Relaxed structures: I4/mcm Mo5Ge3(110) on Pnma Cr3C(010)

2 cells of Mo5Ge3(110) on 3 of Cr3C(010), with [001] along [100]; the film is strained by +4.7% and −3.6% in the plane and +0.1% along its normal. The learned potential PET-MAD placed the film on the substrate, for up to three pairs of terminations. DFT then relaxed up to 6 Å on each side of the interface, with the rest of the substrate held and the rest of the film rigid, and the same atoms of each slab alone.

The interface (24 C, 72 Cr, 24 Ge and 40 Mo atoms), relaxed in r2SCAN+rVV10:
160
Lattice="0 5.187 0 -13.4097 0 0 0 0 40.32" pbc="T T F"
C -11.365 0.693 7.239
C -6.895 0.693 7.239
C -2.425 0.693 7.239
Cr -10.528 2.507 7.214
Cr -6.059 2.507 7.214
Cr -1.589 2.507 7.214
C -13.223 3.287 7.238
C -8.753 3.287 7.238
C -4.283 3.287 7.238
Cr -9.589 5.1 7.21
Cr -5.119 5.1 7.21
Cr -0.649 5.1 7.21
Cr -12.725 1.655 8.228
Cr -8.255 1.655 8.228
Cr -3.785 1.655 8.228
Cr -11.862 4.248 8.226
Cr -7.392 4.248 8.226
Cr -2.922 4.248 8.226
Cr -10.462 0.909 9.106
Cr -5.992 0.909 9.106
Cr -1.522 0.909 9.106
Cr -9.65 3.505 9.109
Cr -5.18 3.505 9.109
Cr -0.711 3.505 9.109
Cr -12.701 0.158 10.306
Cr -8.232 0.158 10.306
Cr -3.762 0.158 10.306
C -9.23 1.926 10.342
C -4.761 1.926 10.342
C -0.291 1.926 10.342
Cr -11.882 2.753 10.305
Cr -7.412 2.753 10.305
Cr -2.942 2.753 10.305
C -10.88 4.521 10.345
C -6.411 4.521 10.345
C -1.941 4.521 10.345
Cr -10.46 0.904 11.612
Cr -5.991 0.904 11.612
Cr -1.521 0.904 11.612
Cr -9.654 3.497 11.612
Cr -5.184 3.497 11.612
Cr -0.714 3.497 11.612
Cr -12.695 1.69 12.338
Cr -8.226 1.69 12.338
Cr -3.756 1.69 12.338
Cr -11.889 4.283 12.338
Cr -7.419 4.283 12.338
Cr -2.949 4.283 12.338
C -11.493 0.654 13.615
C -7.023 0.654 13.615
C -2.553 0.654 13.615
Cr -10.486 2.464 13.615
Cr -6.016 2.464 13.615
Cr -1.546 2.464 13.615
C -13.092 3.247 13.615
C -8.622 3.247 13.615
C -4.152 3.247 13.615
Cr -9.629 5.058 13.615
Cr -5.159 5.058 13.615
Cr -0.689 5.058 13.615
Cr -12.695 1.679 14.88
Cr -8.229 1.69 14.906
Cr -3.776 1.667 14.859
Cr -11.889 4.293 14.887
Cr -7.427 4.28 14.91
Cr -2.931 4.268 14.854
Cr -10.435 0.926 15.643
Cr -1.492 0.915 15.612
Cr -9.633 3.522 15.638
Cr -5.223 3.488 15.596
Cr -6.055 0.915 15.667
Cr -0.681 3.541 15.666
Cr -3.784 0.122 16.78
C -4.774 1.904 16.83
Cr -2.894 2.732 16.792
Cr -11.879 2.75 16.841
Cr -12.684 0.184 16.936
C -9.247 1.952 16.922
C -0.324 1.988 16.902
Cr -7.406 2.757 16.94
C -1.916 4.535 16.863
C -10.784 4.572 16.906
C -6.454 4.55 16.903
Cr -8.289 0.154 17.051
Cr -5.189 3.447 18.034
Cr -1.544 0.895 18.117
Cr -10.525 0.984 18.197
Cr -9.536 3.517 18.183
Cr -5.969 0.879 18.257
Cr -0.647 3.661 18.326
Cr -3.586 1.625 18.66
Cr -11.731 3.966 18.744
Cr -3.084 4.198 18.707
Cr -13.002 1.67 18.992
Cr -7.961 1.708 19.127
Cr -7.169 4.227 19.055
Mo -9.354 0.003 20.279
Ge -10.59 2.472 20.293
Mo -2.336 2.69 20.401
Mo -5.317 2.765 20.375
Ge -4.181 0.174 20.485
Mo -12.007 0.158 20.591
Mo -1.52 0.226 20.792
Mo -13.046 2.904 21.199
Mo -6.529 0.259 21.273
Mo -8.268 2.798 21.304
Ge -8.533 0.197 22.734
Mo -10.765 1.516 22.749
Ge -13.135 0.303 22.782
Mo -3.933 1.494 22.782
Ge -6.233 2.829 22.75
Ge -1.684 2.916 22.803
Mo -10.792 4.064 22.772
Mo -3.964 4.111 22.757
Mo -6.376 0.198 24.093
Mo -8.375 2.775 24.116
Mo -1.742 0.203 24.166
Mo -13.041 2.776 24.175
Mo -12.024 0.198 25.141
Mo -9.404 0.188 25.144
Ge -4.066 0.197 25.095
Ge -10.702 2.774 25.091
Mo -5.344 2.793 25.139
Mo -2.712 2.802 25.167
Ge -7.374 1.497 26.213
Ge -0.668 1.497 26.23
Ge -7.373 4.091 26.23
Ge -0.669 4.09 26.213
Mo -5.329 0.199 27.3
Mo -2.712 0.199 27.3
Mo -12.034 2.793 27.3
Mo -9.417 2.793 27.3
Ge -10.723 0.199 27.357
Ge -4.018 2.793 27.357
Mo -13.067 0.195 28.301
Mo -8.38 0.203 28.305
Mo -6.362 2.789 28.301
Mo -1.676 2.797 28.305
Ge -6.273 0.195 29.686
Ge -1.762 0.206 29.685
Mo -10.722 1.462 29.708
Mo -4.019 1.537 29.712
Ge -12.978 2.789 29.686
Ge -8.466 2.8 29.685
Mo -10.724 4.131 29.712
Mo -4.017 4.055 29.708
Mo -13.012 0.195 31.029
Mo -8.433 0.203 31.032
Mo -6.308 2.788 31.029
Mo -1.728 2.797 31.032
Mo -5.367 0.202 32.042
Mo -2.666 0.185 32.041
Mo -12.072 2.795 32.042
Mo -9.371 2.779 32.041
Ge -10.722 0.2 32.206
Ge -4.017 2.793 32.206
Ge -7.364 1.498 33.13
Ge -0.67 1.496 33.097
Ge -7.375 4.09 33.097
Ge -0.659 4.091 33.13

The strained slab of I4/mcm Mo5Ge3(110) alone (24 Ge and 40 Mo atoms), relaxed in r2SCAN+rVV10:
64
Lattice="0 5.187 0 -13.4097 0 0 0 0 25.92" pbc="T T F"
Ge -4.004 0.297 6.404
Ge -10.709 2.891 6.404
Mo -11.882 0.298 6.759
Mo -9.54 0.298 6.76
Mo -5.177 2.891 6.759
Mo -2.835 2.891 6.76
Mo -6.285 0.295 7.736
Mo -1.722 0.301 7.736
Mo -12.99 2.889 7.736
Mo -8.427 2.894 7.736
Ge -12.961 0.296 8.997
Ge -8.457 0.3 8.995
Mo -10.709 1.63 8.974
Mo -4.005 1.559 8.974
Ge -6.256 2.889 8.997
Ge -1.752 2.894 8.995
Mo -10.709 4.153 8.974
Mo -4.004 4.224 8.974
Mo -6.352 0.294 10.36
Mo -1.657 0.302 10.359
Mo -13.057 2.888 10.36
Mo -8.362 2.896 10.359
Ge -4.005 0.298 11.325
Ge -10.709 2.891 11.325
Mo -12.018 0.298 11.384
Mo -9.401 0.297 11.383
Mo -5.313 2.892 11.384
Mo -2.696 2.89 11.383
Ge -7.359 1.595 12.471
Ge -0.652 1.595 12.488
Ge -7.357 4.189 12.488
Ge -0.654 4.188 12.471
Ge -10.707 0.297 13.615
Mo -5.313 0.297 13.558
Mo -2.697 0.297 13.558
Mo -12.018 2.891 13.558
Mo -9.402 2.89 13.558
Ge -4.002 2.89 13.615
Mo -13.051 0.293 14.559
Mo -8.365 0.301 14.563
Mo -6.346 2.886 14.559
Mo -1.66 2.895 14.563
Ge -6.257 0.293 15.944
Ge -1.746 0.304 15.942
Ge -12.962 2.886 15.944
Ge -8.451 2.897 15.942
Mo -10.706 1.56 15.966
Mo -4.004 1.635 15.969
Mo -10.708 4.228 15.969
Mo -4.002 4.153 15.966
Mo -12.997 0.292 17.287
Mo -8.417 0.301 17.289
Mo -6.292 2.886 17.287
Mo -1.713 2.895 17.289
Mo -5.351 0.299 18.3
Mo -2.65 0.283 18.298
Mo -12.056 2.893 18.3
Mo -9.355 2.876 18.298
Ge -10.706 0.297 18.464
Ge -4.001 2.891 18.464
Ge -7.348 1.595 19.387
Ge -0.654 1.594 19.354
Ge -7.359 4.188 19.354
Ge -0.643 4.189 19.387

The interface (24 C, 72 Cr, 24 Ge and 40 Mo atoms), relaxed in r2SCAN+rVV10:
160
Lattice="0 5.187 0 -13.4097 0 0 0 0 40.32" pbc="T T F"
C -11.365 0.693 7.105
C -6.895 0.693 7.105
C -2.425 0.693 7.105
Cr -10.528 2.507 7.08
Cr -6.059 2.507 7.08
Cr -1.589 2.507 7.08
C -13.223 3.287 7.104
C -8.753 3.287 7.104
C -4.283 3.287 7.104
Cr -9.589 5.1 7.076
Cr -5.119 5.1 7.076
Cr -0.649 5.1 7.076
Cr -12.725 1.655 8.094
Cr -8.255 1.655 8.094
Cr -3.785 1.655 8.094
Cr -11.862 4.248 8.092
Cr -7.392 4.248 8.092
Cr -2.922 4.248 8.092
Cr -10.462 0.909 8.972
Cr -5.992 0.909 8.972
Cr -1.522 0.909 8.972
Cr -9.65 3.505 8.975
Cr -5.18 3.505 8.975
Cr -0.711 3.505 8.975
Cr -12.701 0.158 10.172
Cr -8.232 0.158 10.172
Cr -3.762 0.158 10.172
C -9.23 1.926 10.208
C -4.761 1.926 10.208
C -0.291 1.926 10.208
Cr -11.882 2.753 10.171
Cr -7.412 2.753 10.171
Cr -2.942 2.753 10.171
C -10.88 4.521 10.21
C -6.411 4.521 10.21
C -1.941 4.521 10.21
Cr -10.46 0.904 11.478
Cr -5.991 0.904 11.478
Cr -1.521 0.904 11.478
Cr -9.654 3.497 11.478
Cr -5.184 3.497 11.478
Cr -0.714 3.497 11.478
Cr -12.695 1.69 12.204
Cr -8.226 1.69 12.204
Cr -3.756 1.69 12.204
Cr -11.889 4.283 12.204
Cr -7.419 4.283 12.204
Cr -2.949 4.283 12.204
C -11.493 0.654 13.48
C -7.023 0.654 13.48
C -2.553 0.654 13.48
Cr -10.486 2.464 13.48
Cr -6.016 2.464 13.48
Cr -1.546 2.464 13.48
C -13.092 3.247 13.48
C -8.622 3.247 13.48
C -4.152 3.247 13.48
Cr -9.629 5.058 13.48
Cr -5.159 5.058 13.48
Cr -0.689 5.058 13.48
Cr -12.689 1.684 14.733
Cr -3.765 1.679 14.744
Cr -2.947 4.268 14.74
Cr -8.218 1.709 14.781
Cr -11.876 4.298 14.751
Cr -7.429 4.27 14.768
Cr -0.704 3.511 15.441
Cr -10.452 0.95 15.528
Cr -6.012 0.924 15.473
Cr -1.539 0.92 15.483
Cr -9.649 3.531 15.544
Cr -5.182 3.503 15.506
C -0.249 1.901 16.644
C -6.439 4.499 16.646
Cr -12.748 0.158 16.749
C -1.924 4.537 16.7
Cr -8.252 0.146 16.843
Cr -3.754 0.165 16.763
C -9.247 1.98 16.805
C -4.846 1.958 16.769
Cr -11.863 2.772 16.809
Cr -2.984 2.756 16.755
C -10.84 4.577 16.766
Cr -7.385 2.745 16.906
Cr -0.675 3.415 17.837
Cr -6.033 0.761 17.93
Cr -1.569 0.956 18.011
Cr -10.69 1.083 18.027
Cr -9.526 3.636 18.141
Cr -5.152 3.615 18.079
Cr -3.858 1.513 18.664
Cr -2.731 4.142 18.687
Cr -11.73 4.254 18.679
Cr -8.569 1.45 18.809
Cr -12.969 1.733 19.105
Cr -7.357 4.446 19.348
Ge -6.459 2.141 19.736
Ge -0.359 4.574 19.831
Ge -10.118 0.24 20.414
Mo -4.865 0.244 20.613
Mo -2.202 0.81 20.747
Mo -11.405 2.939 20.715
Ge -3.598 3.087 20.68
Mo -8.777 2.949 20.815
Mo -7.817 0.483 21.601
Mo -12.448 0.504 21.711
Mo -1.163 3.019 21.718
Mo -5.855 3.205 21.872
Mo -10.177 4.442 23.007
Ge -1.204 0.465 23.071
Ge -5.733 0.575 23.06
Mo -10.142 1.751 23.064
Mo -3.479 1.837 23.071
Ge -12.42 3.056 23.073
Mo -3.472 4.387 23.086
Ge -7.946 3.174 23.171
Mo -1.133 3.103 24.447
Mo -12.513 0.485 24.455
Mo -7.84 0.513 24.476
Mo -5.811 3.095 24.516
Ge -10.184 0.498 25.424
Ge -3.479 3.092 25.424
Mo -4.788 0.501 25.482
Mo -2.167 0.492 25.481
Mo -11.493 3.094 25.482
Mo -8.872 3.085 25.481
Ge -6.832 1.798 26.567
Ge -0.129 1.798 26.55
Ge -6.834 4.391 26.55
Ge -0.127 4.391 26.567
Mo -11.493 0.5 27.637
Mo -8.877 0.5 27.637
Mo -4.788 3.094 27.637
Mo -2.172 3.093 27.637
Ge -3.477 0.5 27.694
Ge -10.182 3.093 27.694
Mo -5.815 0.51 28.649
Mo -12.52 3.104 28.649
Mo -1.142 0.489 28.656
Mo -7.847 3.083 28.656
Ge -7.921 0.441 29.991
Ge -12.441 0.564 29.992
Ge -1.216 3.034 29.991
Ge -5.736 3.157 29.992
Mo -10.198 1.849 30.06
Mo -3.465 1.754 30.061
Mo -10.169 4.348 30.061
Mo -3.493 4.443 30.06
Mo -1.147 0.312 31.416
Mo -5.81 0.685 31.417
Mo -7.851 2.906 31.416
Mo -12.515 3.279 31.417
Mo -11.503 0.493 32.293
Mo -8.863 0.504 32.294
Mo -4.798 3.086 32.293
Mo -2.158 3.097 32.294
Ge -3.477 0.497 32.551
Ge -10.182 3.091 32.551
Ge -0.126 1.798 33.264
Ge -6.83 4.391 33.264

The strained slab of I4/mcm Mo5Ge3(110) alone (24 Ge and 40 Mo atoms), relaxed in r2SCAN+rVV10:
64
Lattice="0 5.187 0 -13.4097 0 0 0 0 26.88" pbc="T T F"
Ge -6.834 1.785 6.719
Ge -0.129 4.379 6.719
Ge -10.186 0.488 7.446
Ge -3.482 3.081 7.446
Mo -4.813 0.472 7.723
Mo -2.15 0.503 7.723
Mo -11.518 3.066 7.723
Mo -8.855 3.097 7.723
Mo -7.838 0.291 8.587
Mo -12.535 0.685 8.586
Mo -1.133 2.885 8.587
Mo -5.83 3.279 8.586
Mo -10.171 1.746 9.935
Mo -3.498 1.825 9.936
Mo -3.466 4.34 9.935
Mo -10.202 4.418 9.936
Ge -1.226 0.427 10.006
Ge -5.737 0.551 10.007
Ge -7.931 3.02 10.006
Ge -12.442 3.144 10.007
Mo -12.515 0.514 11.325
Mo -7.859 0.463 11.323
Mo -5.81 3.107 11.325
Mo -1.154 3.056 11.323
Ge -10.187 0.488 12.305
Ge -3.482 3.082 12.305
Mo -4.792 0.491 12.363
Mo -2.17 0.482 12.362
Mo -11.496 3.084 12.363
Mo -8.875 3.075 12.362
Ge -6.835 1.788 13.448
Ge -0.132 1.788 13.431
Ge -6.837 4.381 13.431
Ge -0.13 4.381 13.448
Mo -11.496 0.49 14.518
Mo -8.88 0.49 14.518
Mo -4.792 3.083 14.518
Mo -2.175 3.083 14.518
Ge -3.481 0.49 14.575
Ge -10.185 3.083 14.575
Mo -5.818 0.5 15.53
Mo -1.145 0.479 15.537
Mo -12.523 3.094 15.53
Mo -7.85 3.073 15.537
Ge -7.924 0.431 16.872
Ge -12.444 0.554 16.873
Mo -3.468 1.744 16.942
Mo -10.201 1.839 16.941
Ge -1.219 3.024 16.872
Ge -5.739 3.147 16.873
Mo -10.173 4.338 16.942
Mo -3.496 4.433 16.941
Mo -1.15 0.302 18.297
Mo -5.813 0.675 18.298
Mo -7.854 2.896 18.297
Mo -12.518 3.269 18.298
Mo -11.506 0.483 19.174
Mo -8.866 0.494 19.175
Mo -4.801 3.076 19.174
Mo -2.162 3.087 19.175
Ge -3.481 0.487 19.432
Ge -10.185 3.081 19.432
Ge -0.129 1.788 20.145
Ge -6.834 4.381 20.145

The interface (24 C, 72 Cr, 24 Ge and 40 Mo atoms), relaxed in r2SCAN+rVV10:
160
Lattice="0 5.187 0 -13.4097 0 0 0 0 40.32" pbc="T T F"
Cr -12.803 1.56 7.089
Cr -8.333 1.56 7.089
Cr -3.863 1.56 7.089
Cr -11.783 4.159 7.087
Cr -7.313 4.159 7.087
Cr -2.843 4.159 7.087
Cr -10.481 2.429 7.992
Cr -6.011 2.429 7.992
Cr -1.541 2.429 7.992
Cr -9.636 5.018 7.992
Cr -5.166 5.018 7.992
Cr -0.696 5.018 7.992
C -11.404 0.665 8.102
C -6.934 0.665 8.102
C -2.464 0.665 8.102
C -13.178 3.258 8.1
C -8.708 3.258 8.1
C -4.238 3.258 8.1
Cr -12.735 1.634 9.304
Cr -8.265 1.634 9.304
Cr -3.795 1.634 9.304
Cr -11.855 4.229 9.308
Cr -7.385 4.229 9.308
Cr -2.915 4.229 9.308
Cr -10.503 0.919 10.074
Cr -6.033 0.919 10.074
Cr -1.563 0.919 10.074
Cr -9.611 3.512 10.073
Cr -5.141 3.512 10.073
Cr -0.671 3.512 10.073
C -9.258 1.942 11.333
C -4.789 1.942 11.333
C -0.319 1.942 11.333
C -10.853 4.535 11.335
C -6.383 4.535 11.335
C -1.913 4.535 11.335
Cr -12.721 0.158 11.357
Cr -8.252 0.158 11.357
Cr -3.782 0.158 11.357
Cr -11.864 2.751 11.359
Cr -7.394 2.751 11.359
Cr -2.924 2.751 11.359
Cr -10.46 0.904 12.622
Cr -5.991 0.904 12.622
Cr -1.521 0.904 12.622
Cr -9.654 3.497 12.622
Cr -5.184 3.497 12.622
Cr -0.714 3.497 12.622
Cr -12.695 1.69 13.349
Cr -8.226 1.69 13.349
Cr -3.756 1.69 13.349
Cr -11.889 4.283 13.349
Cr -7.419 4.283 13.349
Cr -2.949 4.283 13.349
C -2.571 0.648 14.631
C -11.486 0.663 14.604
C -7.024 0.652 14.62
Cr -10.467 2.456 14.614
Cr -6.006 2.457 14.634
Cr -1.57 2.46 14.623
C -8.602 3.241 14.618
C -4.13 3.239 14.629
C -13.122 3.253 14.614
Cr -9.61 5.053 14.613
Cr -5.151 5.051 14.622
Cr -0.721 5.053 14.629
Cr -12.717 1.69 15.882
Cr -8.219 1.681 15.931
Cr -3.73 1.681 15.935
Cr -11.903 4.29 15.863
Cr -7.418 4.276 15.917
Cr -2.962 4.284 15.937
Cr -10.489 0.924 16.57
Cr -6.01 0.919 16.611
Cr -9.61 3.511 16.606
Cr -5.13 3.517 16.616
Cr -0.731 3.569 16.615
Cr -1.557 0.907 16.663
C -10.955 4.505 17.721
C -4.712 1.889 17.764
C -0.36 1.997 17.75
C -6.417 4.514 17.779
C -9.216 1.874 17.851
Cr -11.962 2.818 17.919
Cr -12.761 0.214 18.019
Cr -2.89 2.785 18.048
C -1.822 4.554 18.03
Cr -8.189 0.169 18.053
Cr -3.663 0.202 18.145
Cr -7.47 2.813 18.102
Cr -10.648 0.902 18.955
Cr -5.258 3.398 18.995
Cr -9.72 3.489 18.957
Cr -6.06 0.907 19.077
Cr -1.233 0.997 19.228
Cr -0.445 3.493 19.212
Mo -8.672 1.651 20.281
Ge -3.647 1.891 20.324
Mo -2.475 4.402 20.35
Mo -11.904 2.269 20.527
Mo -7.653 4.442 20.726
Mo -4.944 4.788 20.797
Ge -10.374 4.68 20.865
Mo -12.946 4.888 21.212
Mo -6.145 2.154 21.33
Mo -1.391 2.115 21.495
Ge -8.261 2.352 22.782
Ge -1.542 4.673 22.794
Mo -3.798 0.873 22.882
Ge -12.76 1.944 22.919
Mo -3.857 3.418 22.908
Ge -6.219 4.853 22.934
Mo -10.419 0.854 22.982
Mo -10.619 3.427 23.027
Mo -6.189 2.11 24.259
Mo -1.48 2.111 24.291
Mo -12.872 4.692 24.258
Mo -8.247 4.68 24.31
Ge -3.837 2.11 25.218
Mo -11.869 2.114 25.314
Mo -9.192 2.124 25.262
Mo -5.119 4.714 25.282
Mo -2.5 4.705 25.252
Ge -10.563 4.773 25.267
Ge -7.177 0.824 26.368
Ge -0.474 0.824 26.351
Ge -7.178 3.418 26.351
Ge -0.472 3.418 26.368
Mo -5.133 2.12 27.438
Mo -2.517 2.12 27.438
Mo -11.838 4.714 27.438
Mo -9.221 4.713 27.438
Ge -10.527 2.12 27.495
Ge -3.822 4.713 27.495
Mo -12.871 2.116 28.439
Mo -8.185 2.124 28.443
Mo -6.166 4.709 28.439
Mo -1.48 4.718 28.443
Mo -3.821 0.789 29.846
Mo -10.528 0.864 29.849
Ge -6.077 2.116 29.824
Ge -1.566 2.127 29.822
Mo -10.526 3.383 29.846
Mo -3.823 3.458 29.849
Ge -12.782 4.709 29.824
Ge -8.271 4.72 29.822
Mo -12.817 2.115 31.167
Mo -8.237 2.124 31.169
Mo -6.112 4.709 31.167
Mo -1.532 4.718 31.169
Mo -5.171 2.122 32.179
Mo -2.47 2.106 32.178
Mo -11.876 4.716 32.179
Mo -9.175 4.699 32.178
Ge -10.526 2.12 32.344
Ge -3.821 4.714 32.344
Ge -7.179 0.824 33.234
Ge -0.474 3.417 33.234
Ge -0.463 0.825 33.267
Ge -7.168 3.418 33.267
